Relaxed structures from a DFT study of SiClN(C(CH3)(NCH3))(CH3) adsorbed on Si-terminated CoSi2(111)

They can include metastable forms and reference structures, such as a clean host or a free molecule. Learned potentials proposed many of the starting structures, and made any amorphous part.

A slab (C4ClCo36H9N2Si73), relaxed in rev-vdW-DF2 with the first 54 atoms held:
125
Lattice="11.3475 0 0 -5.6737 9.8272 0 0 0 27.5" pbc="T T F"
Si 0 2.184 6
Si 3.783 2.184 6
Si 7.565 2.184 6
Si -1.891 5.46 6
Si 1.891 5.46 6
Si 5.674 5.46 6
Si -3.782 8.735 6
Si 0 8.735 6
Si 3.783 8.735 6
Co 1.891 1.092 6.772
Co 5.674 1.092 6.772
Co 9.456 1.092 6.772
Co 0 4.368 6.772
Co 3.783 4.368 6.772
Co 7.565 4.368 6.772
Co -1.891 7.643 6.772
Co 1.891 7.643 6.772
Co 5.674 7.643 6.772
Si 0 0 7.544
Si 3.783 0 7.544
Si 7.565 0 7.544
Si -1.891 3.276 7.544
Si 1.891 3.276 7.544
Si 5.674 3.276 7.544
Si -3.783 6.552 7.544
Si 0 6.552 7.544
Si 3.783 6.552 7.544
Si 1.891 1.092 9.088
Si 5.674 1.092 9.088
Si 9.456 1.092 9.088
Si 0 4.368 9.088
Si 3.783 4.368 9.088
Si 7.565 4.368 9.088
Si -1.891 7.643 9.088
Si 1.891 7.643 9.088
Si 5.674 7.643 9.088
Co 0 0 9.861
Co 3.783 0 9.861
Co 7.565 0 9.861
Co -1.891 3.276 9.861
Co 1.891 3.276 9.861
Co 5.674 3.276 9.861
Co -3.783 6.552 9.861
Co 0 6.552 9.861
Co 3.783 6.552 9.861
Si 0 2.184 10.633
Si 3.783 2.184 10.633
Si 7.565 2.184 10.633
Si -1.891 5.46 10.633
Si 1.891 5.46 10.633
Si 5.674 5.46 10.633
Si -3.782 8.735 10.633
Si 0 8.735 10.633
Si 3.783 8.735 10.633
Si 0.023 0.005 12.194
Si -1.862 3.261 12.191
Si 1.913 3.265 12.176
Si 5.699 3.261 12.188
Si -3.749 6.526 12.191
Si 0.025 6.526 12.187
Si 3.799 6.532 12.195
Si -1.867 9.806 12.188
Si 1.917 9.809 12.187
Co 3.805 2.167 12.931
Co 7.587 2.168 12.937
Co -1.863 5.436 12.946
Co 5.7 5.447 12.937
Co -3.764 8.713 12.918
Co 0.024 8.712 12.942
Co 3.806 8.727 12.938
Co 0.025 2.196 12.967
Co 1.906 5.437 12.966
Si 1.909 1.075 13.68
Si 5.697 1.073 13.691
Si 9.48 1.088 13.711
Si 3.801 4.354 13.693
Si 7.587 4.355 13.713
Si -1.871 7.628 13.699
Si 1.908 7.628 13.702
Si 5.69 7.633 13.706
Si 0.017 4.374 13.776
Si 3.826 2.159 15.219
Si 7.575 2.174 15.244
Si 5.689 5.447 15.246
Si -3.778 8.714 15.223
Si 3.797 8.736 15.249
Si 0.023 2.239 15.286
Si 1.885 5.434 15.293
Si -1.889 5.465 15.26
Si 0.013 8.714 15.264
Co 1.894 1.071 15.963
Co 5.691 1.081 15.999
Co 9.485 1.101 16.015
Co 3.799 4.344 15.986
Co 7.575 4.365 16.023
Co -1.888 7.63 15.999
Co 1.896 7.629 15.994
Co 5.685 7.634 16.019
Co -0.041 4.459 16.199
Si 3.792 6.55 16.636
Si -1.901 9.826 16.602
Si 7.591 -0.001 16.664
Si 2.008 3.168 16.718
Si 5.688 3.268 16.678
Si 9.413 3.258 16.683
Si -3.781 6.558 16.689
Si -5.665 9.814 16.661
Si -0.04 6.655 16.906
Si 0.638 4.207 18.255
N 0.169 7.064 18.76
H -1.6 8.145 18.956
H -0.145 9.171 18.987
N 1.669 5.37 19.201
C -0.566 8.204 19.317
C 1.226 6.609 19.443
H 2.99 3.803 19.61
H 3.759 5.397 19.602
Cl -0.284 3.201 19.851
C 2.851 4.85 19.9
H 3.034 7.39 20.246
H 1.666 8.519 20.336
C 1.953 7.468 20.432
H -0.574 8.16 20.414
H 2.721 4.903 20.992
H 1.772 7.137 21.467

A slab (C4ClCo36H9N2Si73), relaxed in rev-vdW-DF2 with the first 54 atoms held:
125
Lattice="11.3475 0 0 -5.6737 9.8272 0 0 0 27.5" pbc="T T F"
Si 0 2.184 6
Si 3.783 2.184 6
Si 7.565 2.184 6
Si -1.891 5.46 6
Si 1.891 5.46 6
Si 5.674 5.46 6
Si -3.782 8.735 6
Si 0 8.735 6
Si 3.783 8.735 6
Co 1.891 1.092 6.772
Co 5.674 1.092 6.772
Co 9.456 1.092 6.772
Co 0 4.368 6.772
Co 3.783 4.368 6.772
Co 7.565 4.368 6.772
Co -1.891 7.643 6.772
Co 1.891 7.643 6.772
Co 5.674 7.643 6.772
Si 0 0 7.544
Si 3.783 0 7.544
Si 7.565 0 7.544
Si -1.891 3.276 7.544
Si 1.891 3.276 7.544
Si 5.674 3.276 7.544
Si -3.783 6.552 7.544
Si 0 6.552 7.544
Si 3.783 6.552 7.544
Si 1.891 1.092 9.088
Si 5.674 1.092 9.088
Si 9.456 1.092 9.088
Si 0 4.368 9.088
Si 3.783 4.368 9.088
Si 7.565 4.368 9.088
Si -1.891 7.643 9.088
Si 1.891 7.643 9.088
Si 5.674 7.643 9.088
Co 0 0 9.861
Co 3.783 0 9.861
Co 7.565 0 9.861
Co -1.891 3.276 9.861
Co 1.891 3.276 9.861
Co 5.674 3.276 9.861
Co -3.783 6.552 9.861
Co 0 6.552 9.861
Co 3.783 6.552 9.861
Si 0 2.184 10.633
Si 3.783 2.184 10.633
Si 7.565 2.184 10.633
Si -1.891 5.46 10.633
Si 1.891 5.46 10.633
Si 5.674 5.46 10.633
Si -3.782 8.735 10.633
Si 0 8.735 10.633
Si 3.783 8.735 10.633
Si 0.027 0.012 12.181
Si -1.859 3.26 12.186
Si 1.907 3.263 12.191
Si 5.71 3.256 12.191
Si -3.762 6.529 12.193
Si 0.025 6.528 12.19
Si 3.814 6.544 12.194
Si -1.87 9.816 12.185
Si 1.926 9.815 12.187
Co 3.805 2.174 12.925
Co 7.602 2.165 12.947
Co 5.693 5.43 12.945
Co 1.923 5.45 12.936
Co -3.763 8.723 12.928
Co 0.022 8.725 12.918
Co 3.819 8.737 12.942
Co 0.02 2.187 12.993
Co -1.873 5.439 12.951
Si 1.908 1.084 13.707
Si 5.693 1.088 13.701
Si 3.793 4.345 13.73
Si 7.591 4.347 13.724
Si 0.023 4.375 13.748
Si -1.874 7.629 13.691
Si 1.918 7.643 13.693
Si 5.697 7.624 13.689
Si 9.482 1.086 13.752
Si 3.805 2.154 15.226
Si 1.939 5.464 15.233
Si -3.751 8.726 15.22
Si 0.003 8.754 15.203
Si -0.011 2.212 15.311
Si 7.568 2.162 15.255
Si -1.856 5.442 15.27
Si 5.684 5.392 15.259
Si 3.825 8.755 15.252
Co 1.892 1.091 16.005
Co 5.682 1.087 16.014
Co 7.612 4.324 16.04
Co -1.897 7.647 16.001
Co 5.698 7.596 15.977
Co 1.936 7.657 15.992
Co 9.422 1.092 16.147
Co 3.739 4.311 16.063
Co 0.068 4.495 16.084
Si 3.81 6.532 16.634
Si 0.017 6.699 16.609
Si 3.78 0.003 16.68
Si 5.673 3.277 16.713
Si 7.574 6.529 16.661
Si -5.557 9.72 16.712
Si 1.833 9.797 16.682
Si -1.848 3.288 16.797
Si 1.854 3.183 16.851
N 0.61 3.995 18.005
Si 9.938 0.879 18.265
C -0.758 3.482 18.473
H 2.232 5.24 18.528
C 1.267 4.926 18.949
H -1.571 5.478 18.86
N -0.686 2.187 19.12
H 0.666 5.83 19.125
C -1.468 4.504 19.364
H 8.867 4.127 19.569
Cl 3.608 9.354 19.716
H 1.46 4.428 19.912
H 1.244 2.085 19.999
C 0.179 2.021 20.285
H -0.961 4.662 20.328
H 0.009 1.031 20.727
H -0.033 2.778 21.057

A slab (C4ClCo36H9N2Si73), relaxed in rev-vdW-DF2 with the first 54 atoms held:
125
Lattice="11.3475 0 0 -5.6737 9.8272 0 0 0 27.5" pbc="T T F"
Si 0 2.184 6
Si 3.783 2.184 6
Si 7.565 2.184 6
Si -1.891 5.46 6
Si 1.891 5.46 6
Si 5.674 5.46 6
Si -3.782 8.735 6
Si 0 8.735 6
Si 3.783 8.735 6
Co 1.891 1.092 6.772
Co 5.674 1.092 6.772
Co 9.456 1.092 6.772
Co 0 4.368 6.772
Co 3.783 4.368 6.772
Co 7.565 4.368 6.772
Co -1.891 7.643 6.772
Co 1.891 7.643 6.772
Co 5.674 7.643 6.772
Si 0 0 7.544
Si 3.783 0 7.544
Si 7.565 0 7.544
Si -1.891 3.276 7.544
Si 1.891 3.276 7.544
Si 5.674 3.276 7.544
Si -3.783 6.552 7.544
Si 0 6.552 7.544
Si 3.783 6.552 7.544
Si 1.891 1.092 9.088
Si 5.674 1.092 9.088
Si 9.456 1.092 9.088
Si 0 4.368 9.088
Si 3.783 4.368 9.088
Si 7.565 4.368 9.088
Si -1.891 7.643 9.088
Si 1.891 7.643 9.088
Si 5.674 7.643 9.088
Co 0 0 9.861
Co 3.783 0 9.861
Co 7.565 0 9.861
Co -1.891 3.276 9.861
Co 1.891 3.276 9.861
Co 5.674 3.276 9.861
Co -3.783 6.552 9.861
Co 0 6.552 9.861
Co 3.783 6.552 9.861
Si 0 2.184 10.633
Si 3.783 2.184 10.633
Si 7.565 2.184 10.633
Si -1.891 5.46 10.633
Si 1.891 5.46 10.633
Si 5.674 5.46 10.633
Si -3.782 8.735 10.633
Si 0 8.735 10.633
Si 3.783 8.735 10.633
Si -1.866 3.264 12.184
Si 1.91 3.289 12.179
Si 5.69 3.264 12.179
Si -3.757 6.529 12.184
Si 0.023 6.536 12.186
Si 3.787 6.537 12.194
Si -1.86 9.805 12.19
Si 1.908 9.809 12.187
Si 5.675 9.82 12.197
Co 3.8 2.172 12.924
Co 7.582 2.174 12.921
Co -1.865 5.44 12.935
Co 5.692 5.447 12.923
Co -3.765 8.713 12.912
Co 0.024 2.194 12.953
Co 1.898 5.471 13.002
Co 0.036 8.708 12.966
Co 3.775 8.715 12.972
Si 1.906 1.074 13.665
Si 5.694 1.079 13.692
Si 9.472 1.093 13.699
Si 3.796 4.358 13.693
Si 7.577 4.357 13.694
Si -1.874 7.628 13.703
Si 5.685 7.632 13.695
Si 0.012 4.371 13.761
Si 1.9 7.636 13.82
Si 3.823 2.165 15.209
Si 7.566 2.193 15.212
Si -1.931 5.447 15.222
Si 5.689 5.441 15.219
Si -3.778 8.707 15.21
Si 0.026 2.234 15.262
Si 1.867 5.461 15.321
Si 0.008 8.718 15.268
Si 3.766 8.726 15.286
Co 1.892 1.064 15.95
Co 5.682 1.079 16.003
Co 9.494 1.109 15.999
Co 3.778 4.351 15.987
Co 7.555 4.365 16.015
Co -1.891 7.622 16.011
Co 5.681 7.637 16.001
Co -0.053 4.434 16.174
Co 1.878 7.669 16.255
Si 3.863 6.514 16.622
Si -5.66 9.819 16.645
Si -1.92 9.826 16.6
Si 7.61 0.12 16.654
Si 1.994 3.145 16.721
Si 5.674 3.269 16.68
Si 9.392 3.252 16.667
Si 7.555 6.555 16.692
Si -0.126 6.564 16.811
Si 0.628 4.245 18.231
N 0.911 7.305 18.185
H -0.518 8.835 18.431
C 1.915 6.649 18.889
C 0.306 8.387 18.997
N 1.84 5.337 19.068
H 3.034 8.461 19.206
H 1.029 9.179 19.235
H 3.85 4.713 19.332
H 3.909 6.98 19.634
C 2.924 7.464 19.649
Cl -0.304 3.42 19.916
H 2.61 3.597 19.948
C 2.881 4.655 19.855
H -0.102 7.953 19.926
H 2.613 7.566 20.704
H 2.958 5.092 20.86
